Relaxed surfaces of CaSnSiO5 (C2/c)

Miller indices refer to the conventional cell with roughly a = 6.7 Å, b = 8.9 Å, c = 7.2 Å, beta = 113.3°. A slab's termination, or an adsorbate's site, needn't be the most stable one. Unless it was free, the lattice is the bulk crystal's, which may come from another functional.

A (100) slab (6 Ca, 30 O, 6 Si and 6 Sn atoms), relaxed in r2SCAN:
48
Lattice="7.1716 0 0 0 8.9026 0 0 0 23.3131" pbc="T T F"
O 0.816 8.203 7.713
O 4.419 0.731 7.764
O 2.991 6.443 7.936
O 6.612 2.481 7.987
O 1.908 3.688 8.187
O 5.492 5.243 8.175
Ca 2.016 1.264 8.368
Ca 5.659 7.669 8.37
Sn 3.609 4.674 8.649
Si 1.725 7.247 8.624
Si 5.325 1.688 8.669
Sn 0.025 4.265 8.679
O 4.32 2.846 9.329
O 0.702 6.116 9.301
O 6.07 0.69 9.75
O 2.428 8.243 9.73
O 6.955 3.844 10.638
O 3.284 5.121 10.594
O 1.637 1.909 10.928
O 5.188 7.027 10.916
O 4.039 0.815 11.637
Si 4.031 6.148 11.65
Sn 5.835 0.017 11.671
Si 0.465 2.766 11.677
Ca 3.849 3.019 11.67
Ca 0.53 5.903 11.665
O 0.452 8.104 11.692
Sn 2.249 8.899 11.664
O 6.504 1.884 12.435
O 2.87 7.009 12.409
O 1.223 3.805 12.719
O 4.701 5.063 12.692
O 2.071 0.652 13.6
O 5.613 8.236 13.593
O 3.775 2.795 14.033
O 0.161 6.057 14.006
Si 2.762 1.655 14.707
Sn 0.885 4.233 14.672
Sn 4.468 4.641 14.651
Si 6.34 7.223 14.673
Ca 6.031 1.247 14.973
Ca 2.506 7.638 14.961
O 6.171 3.669 15.157
O 2.585 5.21 15.151
O 5.04 6.435 15.338
O 1.473 2.447 15.374
O 3.673 0.708 15.623
O 0.082 8.164 15.586

A (100) slab with H added as an adsorbate (6 Ca, 1 H, 30 O, 6 Si and 6 Sn atoms, net moment 1 μB), relaxed in r2SCAN with the first 16 atoms held:
49
Lattice="7.1716 0 0 0 8.9026 0 0 0 23.3131" pbc="T T F"
O 0.836 8.2 6.447
O 4.407 0.738 6.477
O 6.611 2.47 6.712
O 3.025 6.451 6.697
O 1.913 3.689 6.906
O 5.495 5.231 6.903
Ca 2.021 1.262 7.098
Ca 5.614 7.661 7.102
Si 5.322 1.681 7.391
Sn 0.027 4.258 7.399
Sn 3.613 4.666 7.398
Si 1.737 7.246 7.365
O 0.723 6.101 8.029
O 4.326 2.838 8.065
O 6.039 0.668 8.475
O 2.438 8.245 8.471
O 7.001 3.855 9.388
O 3.282 5.092 9.354
O 5.155 7.022 9.612
O 1.629 1.929 9.748
Sn 2.226 0.006 10.389
O 4.024 0.786 10.414
Ca 4.017 2.991 10.402
Ca 0.68 5.866 10.411
Si 4.04 6.138 10.391
O 0.447 8.081 10.383
Sn 5.821 8.877 10.382
Si 0.444 2.782 10.489
O 6.418 1.878 11.129
O 2.872 7.004 11.14
O 4.732 5.067 11.427
O 1.082 3.771 11.642
O 1.994 0.64 12.337
O 5.594 8.231 12.307
O 3.702 2.773 12.729
O 0.247 6.203 12.679
Si 2.844 1.551 13.372
Sn 4.482 4.641 13.386
Si 6.364 7.263 13.393
Ca 6.003 1.229 13.613
Sn 0.79 4.408 13.607
Ca 2.398 7.568 13.645
O 6.062 3.55 13.873
O 2.678 5.245 13.901
O 5.173 6.392 14.102
O 3.74 0.62 14.296
O 1.56 2.239 14.28
O 0.077 8.236 14.312
H 1.741 2.262 15.227

A (100) slab with H added as an adsorbate (6 Ca, 1 H, 30 O, 6 Si and 6 Sn atoms, net moment 1 μB), relaxed in r2SCAN with the first 16 atoms held:
49
Lattice="7.1716 0 0 0 8.9026 0 0 0 23.3131" pbc="T T F"
O 0.836 8.2 6.447
O 4.407 0.738 6.477
O 6.611 2.47 6.712
O 3.025 6.451 6.697
O 1.913 3.689 6.906
O 5.495 5.231 6.903
Ca 2.021 1.262 7.098
Ca 5.614 7.661 7.102
Si 5.322 1.681 7.391
Sn 0.027 4.258 7.399
Sn 3.613 4.666 7.398
Si 1.737 7.246 7.365
O 0.723 6.101 8.029
O 4.326 2.838 8.065
O 6.039 0.668 8.475
O 2.438 8.245 8.471
O 6.953 3.85 9.367
O 3.328 5.086 9.362
O 1.611 1.905 9.672
O 5.175 7.015 9.656
Sn 2.236 0.017 10.409
O 4.028 0.804 10.389
Si 0.462 2.776 10.422
Ca 4.147 3.016 10.395
Ca 0.585 5.907 10.386
Si 4.038 6.138 10.425
O 0.447 8.108 10.418
Sn 5.819 8.893 10.391
O 6.445 1.911 11.127
O 2.846 6.994 11.153
O 1.157 3.826 11.504
O 4.734 5.087 11.485
O 1.979 0.701 12.342
O 5.556 8.224 12.302
O 3.852 2.699 12.671
O 0.133 6.094 12.703
Si 2.764 1.69 13.396
Sn 0.761 4.261 13.44
Si 6.303 7.243 13.391
Sn 4.492 4.607 13.467
Ca 5.86 1.229 13.66
Ca 2.298 7.746 13.786
O 6.161 3.584 13.93
O 1.63 2.613 14.143
O 5.06 6.459 14.133
O 0.02 8.236 14.284
O 3.599 0.704 14.351
O 1.892 5.484 14.609
H 2.292 4.978 15.328

A (100) slab with H added as an adsorbate (6 Ca, 1 H, 30 O, 6 Si and 6 Sn atoms, net moment 1 μB), relaxed in r2SCAN with the first 16 atoms held:
49
Lattice="7.1716 0 0 0 8.9026 0 0 0 23.3131" pbc="T T F"
O 0.836 8.2 6.447
O 4.407 0.738 6.477
O 6.611 2.47 6.712
O 3.025 6.451 6.697
O 1.913 3.689 6.906
O 5.495 5.231 6.903
Ca 2.021 1.262 7.098
Ca 5.614 7.661 7.102
Si 5.322 1.681 7.391
Sn 0.027 4.258 7.399
Sn 3.613 4.666 7.398
Si 1.737 7.246 7.365
O 0.723 6.101 8.029
O 4.326 2.838 8.065
O 6.039 0.668 8.475
O 2.438 8.245 8.471
O 3.304 5.078 9.346
O 6.984 3.85 9.375
O 5.198 7.002 9.654
O 1.626 1.945 9.816
Sn 5.82 0.005 10.376
O 4.014 0.768 10.397
Ca 3.952 2.974 10.399
Si 4.052 6.112 10.383
O 0.427 8.09 10.374
Sn 2.21 8.897 10.408
Si 0.422 2.816 10.513
Ca 0.525 5.876 10.477
O 6.393 1.899 11.138
O 2.9 6.991 11.13
O 4.746 5.052 11.436
O 0.996 3.856 11.642
O 2.015 0.496 12.383
O 5.615 8.317 12.352
O 3.668 2.705 12.71
O 0.244 6.295 12.8
Si 2.664 1.584 13.442
Sn 4.405 4.56 13.379
Si 6.255 7.238 13.38
Ca 2.909 7.533 13.5
Ca 5.818 1.397 13.588
Sn 0.819 4.279 13.715
O 2.646 5.236 13.888
O 6 3.611 13.965
O 5.011 6.43 14.032
O 1.387 2.332 14.115
O 3.656 0.686 14.347
O 6.871 8.269 14.565
H 6.741 7.973 15.47

A (100) slab (6 Ca, 30 O, 6 Si and 6 Sn atoms), relaxed in r2SCAN with the first 16 atoms held:
48
Lattice="7.1716 0 0 0 8.9026 0 0 0 23.3131" pbc="T T F"
O 0.836 8.2 6.447
O 4.407 0.738 6.477
O 6.611 2.47 6.712
O 3.025 6.451 6.697
O 1.913 3.689 6.906
O 5.495 5.231 6.903
Ca 2.021 1.262 7.098
Ca 5.614 7.661 7.102
Si 5.322 1.681 7.391
Sn 0.027 4.258 7.399
Sn 3.613 4.666 7.398
Si 1.737 7.246 7.365
O 0.723 6.101 8.029
O 4.326 2.838 8.065
O 6.039 0.668 8.475
O 2.438 8.245 8.471
O 3.313 5.103 9.348
O 6.944 3.84 9.355
O 1.62 1.904 9.668
O 5.195 7.015 9.667
Sn 2.243 0.005 10.405
Sn 5.829 0.007 10.407
O 4.035 0.809 10.396
Si 0.452 2.77 10.407
Ca 3.961 3.011 10.414
Ca 0.513 5.905 10.398
Si 4.034 6.146 10.404
O 0.451 8.107 10.413
O 6.465 1.9 11.147
O 2.867 7.013 11.145
O 1.173 3.816 11.462
O 4.712 5.076 11.456
O 2.049 0.666 12.34
O 5.623 8.249 12.338
O 3.762 2.814 12.78
O 0.159 6.079 12.751
Si 2.749 1.668 13.443
Sn 0.871 4.25 13.412
Sn 4.456 4.657 13.412
Si 6.334 7.234 13.424
Ca 6.043 1.255 13.712
Ca 2.464 7.653 13.716
O 6.16 3.684 13.909
O 2.571 5.226 13.907
O 1.459 2.463 14.11
O 5.041 6.447 14.098
O 0.074 8.178 14.342
O 3.648 0.716 14.364
